Relaxed structures: Fm-3m NaF(100) on Cmc21 Rb2S3(110)

10 cells of NaF(100) on 2 of Rb2S3(110), with [011] along [1-10]; the film is strained by −0.6% and −5.0% in the plane and +1.1% along its normal. The learned potential PET-MAD placed the film on the substrate, for up to three pairs of terminations. DFT then relaxed up to 6 Å on each side of the interface, with the rest of the substrate held and the rest of the film rigid, and the same atoms of each slab alone.

The interface (80 F, 80 Na, 24 Rb and 36 S atoms), relaxed in r2SCAN+rVV10:
220
Lattice="6.3876 0 0 0 15.2767 0 0 0 50.4" pbc="T T F"
S 3.948 0.984 7.229
S 3.948 8.623 7.229
Rb 0.746 0.175 7.263
Rb 0.746 7.813 7.263
S 2.843 2.272 8.424
S 2.843 9.911 8.424
Rb 3.65 5.792 9.05
Rb 3.65 13.431 9.05
S 0.47 5.084 9.288
S 0.47 12.722 9.288
S 2.243 1.219 10.125
S 2.243 8.857 10.125
Rb 5.454 2.099 10.263
Rb 5.454 9.738 10.263
S 6.28 6.233 10.937
S 6.28 13.871 10.937
S 4.927 5.061 12.022
S 4.927 12.7 12.022
Rb 1.731 3.839 12.294
Rb 1.731 11.477 12.294
Rb 2.934 0.02 13.16
Rb 2.934 7.658 13.16
S 6.152 1.253 13.418
S 6.152 8.891 13.418
S 4.808 2.417 14.509
S 4.808 10.056 14.509
Rb 5.66 5.951 15.122
Rb 5.66 13.589 15.122
S 2.492 5.072 15.382
S 2.492 12.71 15.382
S 4.2 1.253 16.129
S 4.2 8.891 16.129
Rb 1.033 2.132 16.389
Rb 1.033 9.77 16.389
S 1.885 6.236 17.002
S 1.885 13.875 17.002
S 0.541 5.072 18.093
S 0.541 12.71 18.093
Rb 3.758 3.839 18.351
Rb 3.758 11.477 18.351
Rb 4.955 0.018 19.194
Rb 4.962 7.695 19.212
S 1.78 1.249 19.494
S 1.784 8.921 19.541
S 0.415 2.422 20.567
S 0.417 10.085 20.62
Rb 1.246 5.967 21.208
Rb 1.252 13.584 21.22
S 4.456 5.056 21.313
S 4.463 12.639 21.362
S 6.174 1.234 22.174
S 6.176 8.9 22.229
Rb 2.992 1.962 22.487
Rb 2.988 9.674 22.571
S 3.893 6.157 22.99
S 3.938 13.851 22.975
Rb 5.908 3.956 24.137
S 2.692 4.908 24.14
S 2.682 12.762 24.224
Rb 5.872 11.638 24.256
F 5.07 9.865 26.78
Na 3.433 14.341 26.791
F 5.037 0.644 26.946
F 1.877 0.651 26.947
F 5.109 3.703 26.869
Na 3.426 5.246 26.864
Na 0.264 8.285 26.905
F 1.858 9.821 26.916
Na 3.421 11.391 26.901
F 5.122 12.829 26.908
Na 0.279 14.409 26.943
Na 3.449 2.191 26.984
F 1.808 3.681 27.016
F 5.068 6.757 26.985
Na 3.47 8.286 26.963
Na 0.27 2.126 27.063
Na 0.304 5.279 27.094
F 1.859 6.803 27.083
Na 0.294 11.315 27.216
F 1.8 12.851 27.16
Na 1.873 0.634 29.272
Na 5.039 0.637 29.281
F 0.257 2.171 29.311
F 3.462 2.184 29.286
Na 1.862 3.707 29.315
Na 5.051 3.71 29.29
F 0.26 5.234 29.341
F 3.461 5.227 29.281
Na 1.868 6.771 29.318
Na 5.048 6.761 29.287
F 0.252 8.31 29.268
F 3.47 8.302 29.294
Na 1.873 9.809 29.297
Na 5.043 9.814 29.316
F 3.468 11.335 29.272
Na 5.047 12.885 29.281
F 0.255 14.406 29.3
F 3.464 14.395 29.293
F 0.254 11.328 29.39
Na 1.868 12.884 29.364
F 1.861 0.649 31.608
F 5.051 0.652 31.616
Na 0.262 2.174 31.614
Na 3.456 2.176 31.611
F 1.861 3.706 31.621
F 5.052 3.704 31.615
Na 0.261 5.232 31.628
Na 3.459 5.231 31.609
F 1.861 6.764 31.617
F 5.053 6.763 31.613
Na 0.262 8.29 31.607
Na 3.458 8.287 31.623
F 1.864 9.814 31.614
F 5.05 9.813 31.625
Na 0.26 11.344 31.647
Na 3.46 11.344 31.614
F 1.863 12.872 31.637
F 5.051 12.872 31.616
Na 0.259 14.403 31.612
Na 3.46 14.404 31.615
Na 1.86 0.65 33.932
Na 5.054 0.65 33.932
F 0.263 2.178 33.932
F 3.457 2.178 33.932
Na 1.86 3.705 33.932
Na 5.054 3.705 33.932
F 0.263 5.233 33.932
F 3.457 5.233 33.932
Na 1.86 6.761 33.932
Na 5.054 6.761 33.932
F 0.263 8.288 33.932
F 3.457 8.288 33.932
Na 1.86 9.816 33.932
Na 5.054 9.816 33.932
F 0.263 11.344 33.932
F 3.457 11.344 33.932
Na 1.86 12.871 33.932
Na 5.054 12.871 33.932
F 0.263 14.399 33.932
F 3.457 14.399 33.932
F 1.86 0.65 36.23
F 5.054 0.65 36.23
Na 0.263 2.178 36.23
Na 3.457 2.178 36.23
F 1.86 3.705 36.23
F 5.054 3.705 36.23
Na 0.263 5.233 36.23
Na 3.457 5.233 36.23
F 1.86 6.761 36.23
F 5.054 6.761 36.23
Na 0.263 8.288 36.23
Na 3.457 8.288 36.23
F 1.86 9.816 36.23
F 5.054 9.816 36.23
Na 0.263 11.344 36.23
Na 3.457 11.344 36.23
F 1.86 12.871 36.23
F 5.054 12.871 36.23
Na 0.263 14.399 36.23
Na 3.457 14.399 36.23
Na 1.86 0.65 38.528
Na 5.054 0.65 38.528
F 0.263 2.178 38.528
F 3.457 2.178 38.528
Na 1.86 3.705 38.528
Na 5.054 3.705 38.528
F 0.263 5.233 38.528
F 3.457 5.233 38.528
Na 1.86 6.761 38.528
Na 5.054 6.761 38.528
F 0.263 8.288 38.528
F 3.457 8.288 38.528
Na 1.86 9.816 38.528
Na 5.054 9.816 38.528
F 0.263 11.344 38.528
F 3.457 11.344 38.528
Na 1.86 12.871 38.528
Na 5.054 12.871 38.528
F 0.263 14.399 38.528
F 3.457 14.399 38.528
F 1.867 0.654 40.835
F 5.061 0.654 40.835
Na 0.269 2.181 40.843
Na 3.462 2.181 40.843
F 1.867 3.71 40.835
F 5.061 3.71 40.835
Na 0.269 5.236 40.843
Na 3.462 5.236 40.843
F 1.867 6.765 40.835
F 5.061 6.765 40.835
Na 0.269 8.292 40.843
Na 3.462 8.292 40.843
F 1.867 9.82 40.835
F 5.061 9.82 40.835
Na 0.269 11.347 40.843
Na 3.462 11.347 40.843
F 1.867 12.876 40.835
F 5.061 12.876 40.835
Na 0.269 14.402 40.843
Na 3.462 14.402 40.843
Na 1.861 0.647 43.136
Na 5.055 0.647 43.136
Na 1.861 3.703 43.136
Na 5.055 3.703 43.136
Na 1.861 6.758 43.136
Na 5.055 6.758 43.136
Na 1.861 9.813 43.136
Na 5.055 9.813 43.136
Na 1.861 12.869 43.136
Na 5.055 12.869 43.136
F 0.266 2.176 43.178
F 3.459 2.176 43.178
F 0.266 5.231 43.178
F 3.459 5.231 43.178
F 0.266 8.287 43.178
F 3.459 8.287 43.178
F 0.266 11.342 43.178
F 3.459 11.342 43.178
F 0.266 14.397 43.178
F 3.459 14.397 43.178

The strained slab of Fm-3m NaF(100) alone (80 F and 80 Na atoms), relaxed in r2SCAN+rVV10:
160
Lattice="6.3876 0 0 0 15.2767 0 0 0 30.24" pbc="T T F"
F 1.858 0.642 7.034
F 5.051 0.643 7.034
Na 0.261 2.17 7.049
F 1.857 3.698 7.033
F 5.051 3.698 7.033
Na 0.261 5.226 7.05
Na 3.454 5.225 7.049
F 1.858 6.754 7.033
F 5.051 6.754 7.033
Na 0.261 8.281 7.049
Na 3.455 8.281 7.049
F 1.858 9.809 7.033
F 5.052 9.809 7.033
Na 0.26 11.337 7.048
F 1.858 12.864 7.034
F 5.052 12.864 7.034
Na 3.454 14.391 7.048
Na 3.454 2.171 7.052
Na 3.455 11.337 7.051
Na 0.26 14.392 7.053
Na 1.857 0.644 9.353
Na 5.05 0.643 9.353
F 0.26 2.171 9.357
F 3.453 2.172 9.357
Na 1.855 3.699 9.352
Na 5.05 3.699 9.352
F 0.259 5.227 9.356
F 3.453 5.227 9.357
Na 1.856 6.755 9.352
Na 5.049 6.755 9.352
F 0.26 8.283 9.356
F 3.454 8.283 9.356
Na 1.857 9.81 9.352
Na 5.05 9.81 9.352
F 0.26 11.338 9.356
F 3.454 11.338 9.357
Na 1.856 12.864 9.352
Na 5.051 12.866 9.352
F 0.26 14.393 9.357
F 3.454 14.393 9.357
F 1.856 0.646 11.668
F 5.05 0.646 11.668
Na 0.258 2.173 11.668
Na 3.452 2.175 11.667
F 1.856 3.701 11.668
F 5.05 3.701 11.668
Na 0.259 5.228 11.669
Na 3.453 5.229 11.667
F 1.856 6.756 11.668
F 5.05 6.756 11.668
Na 0.26 8.284 11.668
Na 3.452 8.284 11.668
F 1.857 9.812 11.668
F 5.05 9.812 11.668
Na 0.259 11.339 11.668
Na 3.453 11.34 11.668
F 1.856 12.867 11.668
F 5.051 12.868 11.668
Na 0.259 14.395 11.668
Na 3.453 14.394 11.668
Na 1.856 0.648 13.979
Na 5.05 0.648 13.979
F 0.26 2.175 13.979
F 3.453 2.175 13.979
Na 1.856 3.703 13.979
Na 5.05 3.703 13.979
F 0.26 5.231 13.979
F 3.453 5.231 13.979
Na 1.856 6.758 13.979
Na 5.05 6.758 13.979
F 0.26 8.286 13.979
F 3.453 8.286 13.979
Na 1.856 9.814 13.979
Na 5.05 9.814 13.979
F 0.26 11.341 13.979
F 3.453 11.341 13.979
Na 1.856 12.869 13.979
Na 5.05 12.869 13.979
F 0.26 14.397 13.979
F 3.453 14.397 13.979
F 1.856 0.648 16.277
F 5.05 0.648 16.277
Na 0.26 2.175 16.277
Na 3.453 2.175 16.277
F 1.856 3.703 16.277
F 5.05 3.703 16.277
Na 0.26 5.231 16.277
Na 3.453 5.231 16.277
F 1.856 6.758 16.277
F 5.05 6.758 16.277
Na 0.26 8.286 16.277
Na 3.453 8.286 16.277
F 1.856 9.814 16.277
F 5.05 9.814 16.277
Na 0.26 11.341 16.277
Na 3.453 11.341 16.277
F 1.856 12.869 16.277
F 5.05 12.869 16.277
Na 0.26 14.397 16.277
Na 3.453 14.397 16.277
Na 1.856 0.648 18.576
Na 5.05 0.648 18.576
F 0.26 2.175 18.576
F 3.453 2.175 18.576
Na 1.856 3.703 18.576
Na 5.05 3.703 18.576
F 0.26 5.231 18.576
F 3.453 5.231 18.576
Na 1.856 6.758 18.576
Na 5.05 6.758 18.576
F 0.26 8.286 18.576
F 3.453 8.286 18.576
Na 1.856 9.814 18.576
Na 5.05 9.814 18.576
F 0.26 11.341 18.576
F 3.453 11.341 18.576
Na 1.856 12.869 18.576
Na 5.05 12.869 18.576
F 0.26 14.397 18.576
F 3.453 14.397 18.576
F 1.864 0.652 20.882
F 5.058 0.652 20.882
Na 0.265 2.179 20.891
Na 3.459 2.179 20.891
F 1.864 3.707 20.882
F 5.058 3.707 20.882
Na 0.265 5.234 20.891
Na 3.459 5.234 20.891
F 1.864 6.763 20.882
F 5.058 6.763 20.882
Na 0.265 8.29 20.891
Na 3.459 8.29 20.891
F 1.864 9.818 20.882
F 5.058 9.818 20.882
Na 0.265 11.345 20.891
Na 3.459 11.345 20.891
F 1.864 12.873 20.882
F 5.058 12.873 20.882
Na 0.265 14.4 20.891
Na 3.459 14.4 20.891
Na 1.857 0.645 23.183
Na 5.051 0.645 23.183
F 0.262 2.174 23.225
F 3.456 2.174 23.225
Na 1.857 3.701 23.183
Na 5.051 3.701 23.183
F 0.262 5.229 23.225
F 3.456 5.229 23.225
Na 1.857 6.756 23.183
Na 5.051 6.756 23.183
F 0.262 8.284 23.225
F 3.456 8.284 23.225
Na 1.857 9.811 23.183
Na 5.051 9.811 23.183
F 0.262 11.34 23.225
F 3.456 11.34 23.225
Na 1.857 12.867 23.183
Na 5.051 12.867 23.183
F 0.262 14.395 23.225
F 3.456 14.395 23.225
